Relaxed structures from a DFT study of interstitial H near the interface of amorphous Al2O3 on β-Ga2O3(-201)

They can include metastable forms and reference structures, such as a clean host or a free molecule. Learned potentials proposed many of the starting structures, and made any amorphous part.

A periodic cell (Al96Ga120HO324, net moment 1 μB), relaxed in HSE06:
541
Lattice="10.9108 10.5813 0 -10.2616 10.5813 0 0 0 25.3893" pbc="T T T"
Al 0.46 9.941 0.027
Al 0.787 20.523 0.024
Ga -4.62 8.689 0.112
Ga 5.968 8.689 0.113
Ga 3.67 6.663 0.217
Ga 3.994 17.243 0.216
Ga -0.714 2.26 0.349
Ga 1.684 4.236 0.444
Ga -2.429 10.73 0.423
Ga 8.158 10.731 0.423
Ga -0.39 12.839 0.35
Ga 2.006 14.821 0.438
O 3.37 4.859 0.819
O -5.144 6.947 0.769
O 5.443 6.948 0.77
O 3.694 15.44 0.817
O -2.983 9.081 1.024
O 7.604 9.082 1.024
O 0.98 2.673 1.082
O 0.396 5.519 1.069
O -5.827 9.956 1.104
O 4.76 9.956 1.104
O 1.307 13.254 1.077
O 0.718 16.1 1.069
O -2.197 6.136 1.167
O -0.669 11.051 1.174
O 9.918 11.052 1.172
O -6.382 12.492 1.24
O 4.205 12.492 1.241
O -4.058 14.6 1.16
O 6.528 14.599 1.16
O -1.873 16.718 1.167
O 2.609 7.694 1.293
O -0.1 8.496 1.316
O -8.742 10.429 1.319
O 1.844 10.43 1.321
O -3.612 12.017 1.262
O 6.973 12.017 1.262
O 2.933 18.274 1.292
O 0.224 19.077 1.317
O -1.772 3.387 1.419
O -1.448 13.968 1.417
Ga -4.139 5.892 2.011
Ga -3.813 16.474 2.011
Ga -5.926 14.347 2.082
Ga 4.659 14.347 2.081
Ga -1.9 8.031 2.182
Ga -7.373 9.28 2.163
Ga 3.213 9.28 2.163
Ga -8.191 12.185 2.231
Ga 2.396 12.187 2.231
Ga -1.575 18.613 2.182
Ga 1.036 7.193 2.251
Ga 1.36 17.774 2.25
Ga -5.197 11.377 2.414
Ga 5.389 11.378 2.416
Ga -1.212 4.95 2.48
Ga -2.995 13.485 2.479
Ga 7.591 13.485 2.479
Ga -0.887 15.532 2.478
Ga 0.254 10.112 2.627
Ga 0.579 20.693 2.626
O 4.932 5.319 3.114
O -3.475 7.369 3.14
O 7.111 7.37 3.141
O 5.255 15.9 3.113
O 2.756 3.218 3.153
O 3.08 13.799 3.154
O -0.695 6.718 3.263
O -6.949 10.971 3.299
O 3.637 10.971 3.299
O -4.76 13.109 3.334
O 5.826 13.11 3.335
O -0.371 17.3 3.263
O -2.923 4.64 3.362
O 2.072 6.033 3.431
O -6.301 8.189 3.418
O 4.286 8.19 3.419
O 1.48 8.836 3.413
O -1.337 9.458 3.444
O 9.249 9.459 3.444
O -2.598 15.221 3.362
O 2.396 16.614 3.431
O 1.805 19.417 3.413
O 0.618 1.083 3.479
O -4.134 10.259 3.508
O 6.452 10.259 3.509
O 0.942 11.665 3.479
O -0.067 3.932 3.572
O -1.94 12.35 3.601
O 8.646 12.351 3.602
O 0.257 14.513 3.57
Ga 3.782 6.499 3.956
Ga -4.603 8.54 4.012
Ga 5.984 8.54 4.013
Ga 4.106 17.08 3.956
Ga -0.582 2.269 4.15
Ga 1.656 4.361 4.069
Ga -0.258 12.85 4.15
Ga 1.98 14.942 4.069
Ga -2.473 10.688 4.156
Ga 8.114 10.688 4.157
Ga -0.826 6.879 5.136
Ga -0.501 17.46 5.136
Ga -3.021 4.765 5.212
Ga -7.063 11.099 5.157
Ga 3.523 11.1 5.158
Ga -4.879 13.226 5.195
Ga 5.708 13.227 5.196
Ga -2.697 15.347 5.211
Ga 1.386 8.952 5.254
Ga 1.709 19.534 5.253
O -1.317 5.204 5.726
O 0.856 7.276 5.739
O -7.514 9.429 5.747
O 3.073 9.429 5.747
O -5.362 11.538 5.713
O 5.224 11.538 5.714
O -3.183 13.661 5.749
O -0.992 15.786 5.726
O 1.18 17.857 5.739
O 7.403 13.661 5.75
O 1.502 4.483 5.935
O 3.675 6.601 5.864
O -4.717 8.704 5.896
O 5.87 8.704 5.897
O 1.827 15.065 5.935
O 3.999 17.182 5.864
O -0.709 2.387 5.999
O -4.168 5.955 5.959
O -1.968 8.05 5.958
O 0.215 10.161 5.994
O -2.57 10.836 5.997
O 8.016 10.836 5.998
O -8.191 12.29 5.975
O 2.395 12.29 5.976
O -0.384 12.968 5.999
O -6.028 14.416 5.952
O 4.558 14.416 5.954
O -3.842 16.537 5.958
O -1.644 18.632 5.958
O 0.539 20.742 5.995
Ga 4.857 5.381 6.946
Ga -6.483 8.35 6.941
Ga 4.104 8.35 6.941
Ga 5.181 15.962 6.948
Ga 0.508 1.134 6.99
Ga 2.684 3.25 6.976
Ga -0.293 4.142 6.989
Ga 1.905 6.231 6.957
Ga -3.528 7.488 6.961
Ga 7.058 7.489 6.961
Ga -1.349 9.587 6.989
Ga 9.237 9.588 6.991
Ga -4.327 10.482 6.974
Ga 6.259 10.483 6.976
Ga 0.833 11.715 6.989
Ga -2.152 12.608 7.016
Ga 8.434 12.609 7.017
Ga 3.009 13.832 6.978
Ga 0.031 14.723 6.989
Ga 2.229 16.813 6.958
O 2.527 7.784 7.947
O 2.851 18.365 7.948
O 0.92 2.904 7.997
O -1.856 3.577 8.007
O 3.109 5.026 7.989
O 0.349 5.663 7.997
O -5.307 7.127 7.978
O 5.28 7.128 7.978
O -3.126 9.231 7.992
O 7.461 9.232 7.993
O -5.871 9.895 7.97
O 4.715 9.896 7.971
O -0.944 11.361 8.007
O 9.642 11.362 8.008
O -3.716 12.03 7.997
O 6.87 12.03 8
O 1.245 13.485 7.997
O -1.532 14.158 8.006
O 3.432 15.607 7.991
O 0.673 16.245 7.997
O -2.497 6.424 8.22
O -0.311 8.522 8.223
O -8.715 10.644 8.222
O 1.872 10.644 8.222
O -6.534 12.771 8.212
O 4.052 12.771 8.214
O -4.365 14.901 8.216
O 6.221 14.901 8.218
O -2.172 17.005 8.22
O 0.014 19.104 8.225
Ga -3.007 4.763 8.806
Ga -0.804 6.849 8.793
Ga 1.386 8.961 8.773
Ga -7.018 11.087 8.763
Ga 3.568 11.087 8.764
Ga -4.855 13.228 8.79
Ga 5.731 13.228 8.793
Ga -2.682 15.344 8.804
Ga -0.48 17.43 8.795
Ga 1.711 19.542 8.775
Ga -5.408 7.249 9.847
Ga 5.18 7.25 9.846
Ga 0.798 3.04 9.857
Ga 2.99 5.149 9.86
Ga -3.23 9.358 9.856
Ga 7.356 9.36 9.858
Ga -1.057 11.486 9.864
Ga 9.528 11.488 9.866
Ga 1.122 13.621 9.858
Ga 3.313 15.729 9.862
O 0.315 1.354 10.405
O 2.499 3.466 10.401
O 4.681 5.584 10.429
O -3.718 7.68 10.42
O 6.87 7.682 10.42
O -1.54 9.803 10.412
O 9.046 9.805 10.413
O 0.64 11.934 10.404
O 2.823 14.047 10.403
O 5.004 16.164 10.431
O -0.36 4.232 10.637
O -6.571 8.432 10.626
O 4.018 8.434 10.624
O 1.266 9.084 10.633
O -4.39 10.564 10.616
O 6.197 10.566 10.619
O -7.131 11.213 10.624
O 3.456 11.212 10.626
O -2.213 12.685 10.638
O 8.373 12.687 10.642
O -0.036 14.813 10.637
O 1.59 19.666 10.634
O -3.106 4.888 10.673
O 1.839 6.333 10.671
O -0.909 6.985 10.659
O -4.957 13.347 10.653
O 5.628 13.347 10.657
O -2.78 15.469 10.672
O 2.162 16.913 10.674
O -0.584 17.566 10.661
Ga -5.938 9.98 11.624
Ga 4.649 9.981 11.626
Ga -8.902 10.859 11.628
Ga 1.684 10.858 11.629
Ga -3.774 12.104 11.644
Ga 6.812 12.106 11.649
Ga -1.913 3.654 11.659
Ga 0.265 5.762 11.684
Ga -2.692 6.629 11.711
Ga 2.464 7.871 11.662
Ga -0.496 8.732 11.665
Ga -6.722 12.99 11.662
Ga 3.862 12.99 11.665
Ga -1.589 14.233 11.656
Ga -4.555 15.109 11.708
Ga 6.028 15.109 11.712
Ga 0.589 16.342 11.687
Ga -2.364 17.211 11.712
Ga 2.786 18.451 11.666
Ga -0.171 19.315 11.667
O 0.119 10.289 12.619
O -8.275 12.395 12.629
O 2.31 12.392 12.631
O 0.445 20.873 12.62
O -4.263 6.07 12.698
O -2.06 8.177 12.656
O -7.708 9.612 12.668
O 2.878 9.608 12.668
O -5.525 11.753 12.712
O 5.059 11.753 12.717
O -3.326 13.879 12.735
O 7.257 13.879 12.739
O -6.131 14.542 12.653
O 4.452 14.542 12.658
O -3.935 16.651 12.696
O -1.735 18.761 12.657
O -0.867 2.582 12.839
O -1.464 5.417 12.771
O 0.685 7.537 12.785
O -4.901 8.912 12.836
O 5.687 8.914 12.838
O -2.738 11.027 12.839
O 7.849 11.03 12.844
O -0.545 13.159 12.835
O -1.137 15.999 12.773
O 1.011 18.121 12.788
O 1.302 4.68 12.855
O 1.624 15.258 12.859
O 3.47 6.848 12.95
O 3.79 17.426 12.956
Ga -1.041 11.482 13.349
Ga 0.827 3.002 13.393
Ga 2.972 5.152 13.45
Ga -3.217 9.352 13.415
Ga 7.37 9.354 13.417
Ga 9.547 11.485 13.351
Ga 1.148 13.579 13.392
Ga -5.423 7.273 13.465
Ga 5.167 7.273 13.464
Ga 3.292 15.73 13.458
Al -7.792 9.738 14.437
Al 2.794 9.726 14.438
Al -5.586 11.787 14.516
Al 4.994 11.787 14.523
Al -3.363 13.958 14.532
Al 7.214 13.958 14.538
Al -1.446 5.493 14.594
Al 0.559 7.643 14.598
Al -1.113 16.076 14.596
Al 0.887 18.229 14.603
O 4.449 10.148 14.94
O -6.134 10.151 14.937
O -3.959 12.339 14.995
O 6.621 12.338 15
O -2.039 3.875 15.073
O 0.19 5.974 15.112
O -8.96 10.836 15.144
O 1.621 10.815 15.149
O -1.707 14.456 15.071
O 0.52 16.56 15.117
O 0.747 2.922 15.223
O 2.161 8.232 15.159
O -1.174 11.559 15.185
O 9.416 11.566 15.188
O 1.063 13.477 15.218
O -4.581 15.108 15.206
O 5.994 15.106 15.212
O 2.487 18.827 15.16
O 2.892 5.046 15.256
O -2.569 6.675 15.314
O -5.24 7.373 15.309
O 5.351 7.372 15.308
O -3.317 9.49 15.255
O 7.27 9.492 15.257
O 3.205 15.618 15.265
O -2.237 17.258 15.316
O -0.601 8.754 15.4
O -6.725 12.886 15.352
O 3.852 12.883 15.366
O -0.272 19.342 15.404
Al -4.147 6.067 15.914
Al -3.815 16.649 15.914
Al -8.397 12.301 16.01
Al 2.18 12.282 16.01
Al -2.951 11.257 16.114
Al 7.634 11.257 16.117
Al -6.183 14.474 16.091
Al 4.386 14.475 16.108
Al -0.941 2.733 16.212
Al -5.02 9.055 16.164
Al 5.569 9.051 16.165
Al -0.088 10.353 16.173
Al 10.504 10.362 16.174
Al -0.613 13.31 16.21
Al 1.362 5.149 16.428
Al -2.132 8.298 16.425
Al 8.463 8.298 16.43
Al 1.694 15.745 16.451
Al 2.338 8.304 16.962
Al 2.662 18.902 16.965
O 0.112 1.379 17.122
O -4.619 10.71 17.053
O 5.963 10.704 17.057
O 0.434 11.945 17.123
O -2.288 12.843 17.057
O 8.296 12.845 17.059
O -0.101 4.176 17.189
O -1.867 10.208 17.236
O 8.72 10.212 17.239
O 0.234 14.75 17.183
O 1.503 6.774 17.347
O -3.836 8.086 17.339
O 6.756 8.082 17.339
O 3.947 9.039 17.252
O -6.636 9.05 17.253
O 1.829 17.374 17.346
O 2.663 4.152 17.393
O -3.66 5.255 17.391
O 2.988 14.772 17.436
O -3.329 15.832 17.389
O 1.033 9.443 17.458
O -7.655 11.616 17.545
O 2.925 11.601 17.546
O 1.365 20.049 17.451
O -1.283 7.2 17.703
O -5.17 14.109 17.667
O 5.42 14.103 17.671
O -0.951 17.776 17.708
Al -6.167 10.721 17.911
Al 4.415 10.71 17.914
Al -3.29 13.989 18.079
Al 7.296 13.987 18.082
Al -9.182 11.014 18.284
Al 1.399 10.997 18.286
Al -2.386 5.952 18.36
Al -2.056 16.529 18.36
Al 3.797 4.12 18.729
Al 0.318 7.437 18.681
Al 4.141 14.702 18.733
Al 0.652 18 18.694
Al -2.473 11.119 18.819
Al 8.115 11.117 18.823
Al -0.386 4.104 18.917
Al -0.046 14.687 18.913
O -2.134 4.259 18.973
O -1.796 14.84 18.97
Al -3.962 8.274 19.111
Al 6.631 8.271 19.111
O -3.639 12.499 19.16
O 6.947 12.496 19.163
H 1.932 4.9 19.3
O 0.063 5.765 19.57
O 2.107 7.894 19.627
O 0.438 16.326 19.557
O 2.428 18.49 19.625
O 4.226 5.571 19.651
O -3.114 6.808 19.721
O -5.665 8.342 19.711
O 4.925 8.348 19.707
O -3.042 9.633 19.705
O 7.546 9.631 19.707
O -5.893 11.022 19.66
O 4.687 11.024 19.662
O 4.494 16.146 19.673
O -2.782 17.387 19.722
O 0.433 2.872 19.866
O -0.283 8.59 19.922
O -1.129 11.267 19.896
O 9.457 11.267 19.901
O 0.779 13.456 19.861
O 0.042 19.168 19.922
O -9.104 10.761 19.953
O 1.482 10.752 19.956
O -6.767 13.516 20.009
O 3.804 13.521 20.002
Al 3.621 7.174 20.11
Al 3.931 17.761 20.121
Al -5.046 12.649 20.279
Al 5.537 12.646 20.277
Al 1.926 3.097 20.801
Al 1.23 9.1 20.848
Al -6.176 9.715 20.791
Al 4.41 9.713 20.793
Al 2.255 13.647 20.819
Al 1.555 19.693 20.84
Al -0.065 1.28 20.906
Al -1.53 9.606 20.866
Al 9.059 9.606 20.866
Al 0.257 11.854 20.905
O -4.445 14.295 20.983
O 6.125 14.298 20.975
Al 5.037 5.295 21.342
Al 0.299 5.83 21.323
Al 5.345 15.878 21.347
Al 0.643 16.396 21.306
Al -2.612 6.495 21.395
Al -2.276 17.076 21.395
O 1.629 4.665 21.698
O 1.983 15.236 21.669
O -1.366 5.237 21.847
O -6.501 6.863 21.804
O 4.095 6.86 21.794
O -7.675 9.428 21.762
O 2.912 9.425 21.765
O -1.028 15.814 21.838
O 1.563 1.848 21.944
O -1.941 8.027 21.919
O 0.008 10.24 21.92
O -1.614 18.61 21.92
O 0.338 20.824 21.919
O 0.895 7.329 22.008
O -4.859 12.051 21.974
O 5.727 12.052 21.973
O 1.886 12.406 21.956
O 1.225 17.894 22.003
O -4.188 6.24 22.077
O 6.409 6.24 22.08
O -5.051 9.319 22.082
O 5.537 9.32 22.082
O -1.103 2.207 22.247
O -0.776 12.787 22.244
O -2.446 10.533 22.332
O 8.142 10.533 22.332
Al -4.107 10.645 22.75
Al 6.48 10.646 22.75
O 4.278 4.406 22.761
Al -5.11 7.647 22.822
Al 5.481 7.646 22.82
Al -4.661 13.712 22.764
Al 5.923 13.712 22.763
O 4.605 14.988 22.77
Al -1.708 3.731 22.908
Al -1.381 14.313 22.904
Al 2.64 4.759 23.176
Al -1.002 11.224 23.217
Al 9.585 11.224 23.216
Al 2.964 15.34 23.169
O -3.405 3.692 23.496
O -3.078 14.274 23.498
Al -7.487 9.411 23.552
Al 3.102 9.411 23.554
Al 1.728 1.726 23.666
Al 0.975 7.374 23.739
Al -1.964 8.301 23.664
Al 2.052 12.302 23.677
Al 1.297 17.951 23.733
Al -1.638 18.884 23.665
O -3.673 7.973 23.982
O 6.915 7.974 23.983
O -7.218 11.115 24.095
O 3.37 11.114 24.101
O 2.371 13.991 24.148
O 2.052 3.409 24.156
O 2.195 6.138 24.216
O -0.725 7.044 24.241
O -6.324 8.161 24.184
O 4.264 8.16 24.182
O 2.515 16.714 24.215
O -0.403 17.627 24.241
O 1.527 8.953 24.266
O 1.849 19.531 24.262
O 0.235 1.03 24.357
O -0.851 4.15 24.416
O -1.17 9.726 24.405
O 9.417 9.729 24.405
O 0.557 11.609 24.361
O -4.999 12.996 24.409
O 5.587 12.994 24.409
O -0.525 14.733 24.413
O -4.404 10.497 24.501
O 6.184 10.497 24.501
O -2.006 12.25 24.685
O 8.58 12.252 24.685
Al 4.806 11.55 25.146
Al -5.783 11.551 25.143
Al -3.451 13.453 25.149
Al 7.134 13.452 25.149
Al -1.006 5.662 25.3
Al -0.683 16.244 25.299
